Relaxed crystal structures

Ag8Hg16In7IrSe32 (P1), relaxed in r2SCAN+rVV10:
{"group": "P1", "cell": {"a": 13.151, "b": 13.34, "c": 13.342, "alpha": 100.81, "beta": 64.42, "gamma": 68.08}, "sites": [["Ag", "1a", 0.0027, 0.0018, 0.0062], ["Ag", "1a", 0.4897, 0.7842, 0.2683], ["Ag", "1a", 0.0054, 0.5006, 0.5019], ["Ag", "1a", 0.496, 0.2504, 0.7487], ["Ag", "1a", 0.28, 0.0969, 0.372], ["Ag", "1a", 0.7465, 0.8737, 0.6212], ["Ag", "1a", 0.2548, 0.6245, 0.8673], ["Ag", "1a", 0.7561, 0.3757, 0.1245], ["Hg", "1a", 0.9316, 0.0763, 0.4609], ["Hg", "1a", 0.9111, 0.8385, 0.2586], ["Hg", "1a", 0.4384, 0.8284, 0.6973], ["Hg", "1a", 0.4204, 0.5878, 0.5014], ["Hg", "1a", 0.9291, 0.5755, 0.9694], ["Hg", "1a", 0.9181, 0.3392, 0.7518], ["Hg", "1a", 0.4262, 0.3329, 0.2213], ["Hg", "1a", 0.4142, 0.0823, 0.0109], ["Hg", "1a", 0.189, 0.2014, 0.8215], ["Hg", "1a", 0.1333, 0.9609, 0.6686], ["Hg", "1a", 0.68, 0.9559, 0.0921], ["Hg", "1a", 0.6584, 0.715, 0.8905], ["Hg", "1a", 0.1815, 0.7054, 0.3318], ["Hg", "1a", 0.1721, 0.451, 0.1284], ["Hg", "1a", 0.6788, 0.453, 0.5856], ["Hg", "1a", 0.6675, 0.2059, 0.3841], ["Ir", "1a", 0.5007, 0.9962, 0.4769], ["In", "1a", 0.9956, 0.7448, 0.7267], ["In", "1a", 0.5028, 0.4952, 0.9762], ["In", "1a", 1.0045, 0.2454, 0.2275], ["In", "1a", 0.745, 0.1211, 0.8515], ["In", "1a", 0.2519, 0.8704, 0.1011], ["In", "1a", 0.7511, 0.6183, 0.3436], ["In", "1a", 0.2494, 0.3697, 0.5955], ["Se", "1a", 0.1278, 0.0797, 0.2873], ["Se", "1a", 0.6775, 0.9998, 0.3152], ["Se", "1a", 0.0982, 0.827, 0.0577], ["Se", "1a", 0.9383, 0.8753, 0.4421], ["Se", "1a", 0.6198, 0.8385, 0.5181], ["Se", "1a", 0.1847, 0.7474, 0.5488], ["Se", "1a", 0.5914, 0.5874, 0.2996], ["Se", "1a", 0.44, 0.6296, 0.6881], ["Se", "1a", 0.1173, 0.5793, 0.7842], ["Se", "1a", 0.6881, 0.4998, 0.7973], ["Se", "1a", 0.1029, 0.3191, 0.5447], ["Se", "1a", 0.9432, 0.3703, 0.9359], ["Se", "1a", 0.6202, 0.3301, 0.0368], ["Se", "1a", 0.1907, 0.2437, 0.0429], ["Se", "1a", 0.5909, 0.0795, 0.8075], ["Se", "1a", 0.4385, 0.1265, 0.1945], ["Se", "1a", 0.3834, 0.1939, 0.6379], ["Se", "1a", 0.9349, 0.1242, 0.6755], ["Se", "1a", 0.3379, 0.9626, 0.4751], ["Se", "1a", 0.1927, 0.0036, 0.8254], ["Se", "1a", 0.871, 0.9573, 0.9106], ["Se", "1a", 0.4376, 0.8716, 0.9192], ["Se", "1a", 0.8387, 0.7066, 0.6843], ["Se", "1a", 0.6887, 0.7534, 0.0704], ["Se", "1a", 0.3774, 0.709, 0.1613], ["Se", "1a", 0.9445, 0.6199, 0.1701], ["Se", "1a", 0.3465, 0.4573, 0.9314], ["Se", "1a", 0.1873, 0.5046, 0.3166], ["Se", "1a", 0.8702, 0.4593, 0.4097], ["Se", "1a", 0.4411, 0.3746, 0.4232], ["Se", "1a", 0.8454, 0.2084, 0.1875], ["Se", "1a", 0.6898, 0.2512, 0.5697]]}

Ag8Hg16In7ZrSe32 (P1), relaxed in r2SCAN+rVV10:
{"group": "P1", "cell": {"a": 13.166, "b": 13.353, "c": 13.563, "alpha": 100.75, "beta": 63.93, "gamma": 68.43}, "sites": [["Ag", "1a", 0.0027, 0.0018, 0.0062], ["Ag", "1a", 0.4947, 0.7644, 0.2644], ["Ag", "1a", -0.0006, 0.497, 0.5117], ["Ag", "1a", 0.4936, 0.2535, 0.7631], ["Ag", "1a", 0.2641, 0.1135, 0.3821], ["Ag", "1a", 0.745, 0.8748, 0.6366], ["Ag", "1a", 0.2454, 0.6287, 0.889], ["Ag", "1a", 0.747, 0.3761, 0.1412], ["Hg", "1a", 0.9257, 0.0759, 0.47], ["Hg", "1a", 0.9082, 0.8331, 0.2673], ["Hg", "1a", 0.4211, 0.8235, 0.7333], ["Hg", "1a", 0.4097, 0.585, 0.5152], ["Hg", "1a", 0.9248, 0.5795, 0.9749], ["Hg", "1a", 0.9084, 0.3366, 0.767], ["Hg", "1a", 0.4226, 0.3322, 0.2232], ["Hg", "1a", 0.4065, 0.0857, 0.0179], ["Hg", "1a", 0.1623, 0.2085, 0.8587], ["Hg", "1a", 0.1384, 0.9576, 0.6556], ["Hg", "1a", 0.6711, 0.9521, 0.0857], ["Hg", "1a", 0.6598, 0.7051, 0.8908], ["Hg", "1a", 0.17, 0.7033, 0.3456], ["Hg", "1a", 0.1589, 0.4584, 0.1426], ["Hg", "1a", 0.6728, 0.4486, 0.5981], ["Hg", "1a", 0.6555, 0.2121, 0.3941], ["Zr", "1a", 0.497, 0.9984, 0.4982], ["In", "1a", 0.9922, 0.7453, 0.7359], ["In", "1a", 0.494, 0.4963, 0.9894], ["In", "1a", 0.994, 0.2433, 0.2399], ["In", "1a", 0.7416, 0.1215, 0.8611], ["In", "1a", 0.2421, 0.8701, 0.1145], ["In", "1a", 0.746, 0.6138, 0.3578], ["In", "1a", 0.2396, 0.3751, 0.6108], ["Se", "1a", 0.1202, 0.08, 0.2965], ["Se", "1a", 0.6694, 0.9958, 0.3118], ["Se", "1a", 0.0847, 0.8341, 0.0713], ["Se", "1a", 0.9282, 0.8758, 0.4505], ["Se", "1a", 0.6142, 0.8264, 0.5447], ["Se", "1a", 0.1808, 0.7441, 0.5534], ["Se", "1a", 0.5842, 0.5857, 0.3171], ["Se", "1a", 0.4316, 0.6207, 0.6975], ["Se", "1a", 0.1151, 0.5828, 0.7945], ["Se", "1a", 0.6803, 0.4954, 0.8055], ["Se", "1a", 0.0926, 0.3231, 0.5642], ["Se", "1a", 0.9256, 0.3795, 0.9519], ["Se", "1a", 0.6181, 0.3306, 0.0442], ["Se", "1a", 0.1789, 0.247, 0.0586], ["Se", "1a", 0.5866, 0.0807, 0.8184], ["Se", "1a", 0.4319, 0.1275, 0.1983], ["Se", "1a", 0.3587, 0.2105, 0.673], ["Se", "1a", 0.9288, 0.124, 0.6808], ["Se", "1a", 0.3428, 0.9587, 0.4611], ["Se", "1a", 0.1861, -0.0007, 0.82], ["Se", "1a", 0.8675, 0.9569, 0.9168], ["Se", "1a", 0.4307, 0.8717, 0.9346], ["Se", "1a", 0.8384, 0.7035, 0.6924], ["Se", "1a", 0.6827, 0.751, 0.0724], ["Se", "1a", 0.3657, 0.7081, 0.1728], ["Se", "1a", 0.9311, 0.6212, 0.1817], ["Se", "1a", 0.338, 0.4579, 0.946], ["Se", "1a", 0.18, 0.5003, 0.3253], ["Se", "1a", 0.8644, 0.455, 0.421], ["Se", "1a", 0.4307, 0.3722, 0.4306], ["Se", "1a", 0.8395, 0.203, 0.1949], ["Se", "1a", 0.682, 0.2456, 0.5738]]}

Ag8Hg16AuIn7Se32 (P1), relaxed in r2SCAN+rVV10:
{"group": "P1", "cell": {"a": 13.278, "b": 13.185, "c": 13.567, "alpha": 100.31, "beta": 63.75, "gamma": 67.45}, "sites": [["Ag", "1a", 0.0027, 0.0018, 0.0062], ["Ag", "1a", 0.5079, 0.7562, 0.25], ["Ag", "1a", 0.0015, 0.4877, 0.5035], ["Ag", "1a", 0.4939, 0.2459, 0.7548], ["Ag", "1a", 0.2659, 0.1165, 0.3694], ["Ag", "1a", 0.7489, 0.8676, 0.628], ["Ag", "1a", 0.2396, 0.6261, 0.8801], ["Ag", "1a", 0.7387, 0.3811, 0.1359], ["Hg", "1a", 0.9209, 0.0727, 0.4622], ["Hg", "1a", 0.8862, 0.8418, 0.2686], ["Hg", "1a", 0.4287, 0.8224, 0.6985], ["Hg", "1a", 0.3966, 0.5792, 0.5143], ["Hg", "1a", 0.9122, 0.5726, 0.9715], ["Hg", "1a", 0.8971, 0.3314, 0.764], ["Hg", "1a", 0.4133, 0.321, 0.2206], ["Hg", "1a", 0.4007, 0.0766, 0.0113], ["Hg", "1a", 0.1773, 0.1988, 0.8276], ["Hg", "1a", 0.1396, 0.9527, 0.6447], ["Hg", "1a", 0.6985, 0.9557, 0.1024], ["Hg", "1a", 0.6434, 0.7086, 0.8904], ["Hg", "1a", 0.1739, 0.6971, 0.3313], ["Hg", "1a", 0.1539, 0.4502, 0.1331], ["Hg", "1a", 0.6663, 0.4488, 0.5832], ["Hg", "1a", 0.6578, 0.1887, 0.3823], ["Au", "1a", 0.4441, 0.9861, 0.5092], ["In", "1a", 0.9896, 0.7357, 0.7309], ["In", "1a", 0.4919, 0.4902, 0.9801], ["In", "1a", 0.99, 0.2421, 0.2305], ["In", "1a", 0.7368, 0.118, 0.86], ["In", "1a", 0.2392, 0.8673, 0.1068], ["In", "1a", 0.7381, 0.6246, 0.359], ["In", "1a", 0.2477, 0.3589, 0.6056], ["Se", "1a", 0.1141, 0.0798, 0.2909], ["Se", "1a", 0.6573, 0.9912, 0.3141], ["Se", "1a", 0.0814, 0.8298, 0.0698], ["Se", "1a", 0.9286, 0.8683, 0.4392], ["Se", "1a", 0.6147, 0.8367, 0.5377], ["Se", "1a", 0.1718, 0.7378, 0.5472], ["Se", "1a", 0.5787, 0.5883, 0.3204], ["Se", "1a", 0.4228, 0.625, 0.6928], ["Se", "1a", 0.1107, 0.5729, 0.792], ["Se", "1a", 0.6747, 0.4919, 0.7962], ["Se", "1a", 0.0936, 0.3163, 0.5625], ["Se", "1a", 0.9271, 0.3653, 0.941], ["Se", "1a", 0.6082, 0.3294, 0.0456], ["Se", "1a", 0.176, 0.2388, 0.0454], ["Se", "1a", 0.5869, 0.0748, 0.8151], ["Se", "1a", 0.444, 0.1075, 0.179], ["Se", "1a", 0.3752, 0.1927, 0.6575], ["Se", "1a", 0.9194, 0.1187, 0.6757], ["Se", "1a", 0.3167, 0.9485, 0.4407], ["Se", "1a", 0.1796, -0.0044, 0.8138], ["Se", "1a", 0.8746, 0.9503, 0.9073], ["Se", "1a", 0.4215, 0.8657, 0.9203], ["Se", "1a", 0.8359, 0.6957, 0.6887], ["Se", "1a", 0.6789, 0.7556, 0.0614], ["Se", "1a", 0.368, 0.7031, 0.1634], ["Se", "1a", 0.9273, 0.6174, 0.1727], ["Se", "1a", 0.3353, 0.4538, 0.9391], ["Se", "1a", 0.1738, 0.4959, 0.316], ["Se", "1a", 0.8617, 0.455, 0.4151], ["Se", "1a", 0.4286, 0.3642, 0.4226], ["Se", "1a", 0.8306, 0.2072, 0.1934], ["Se", "1a", 0.6762, 0.2451, 0.5655]]}
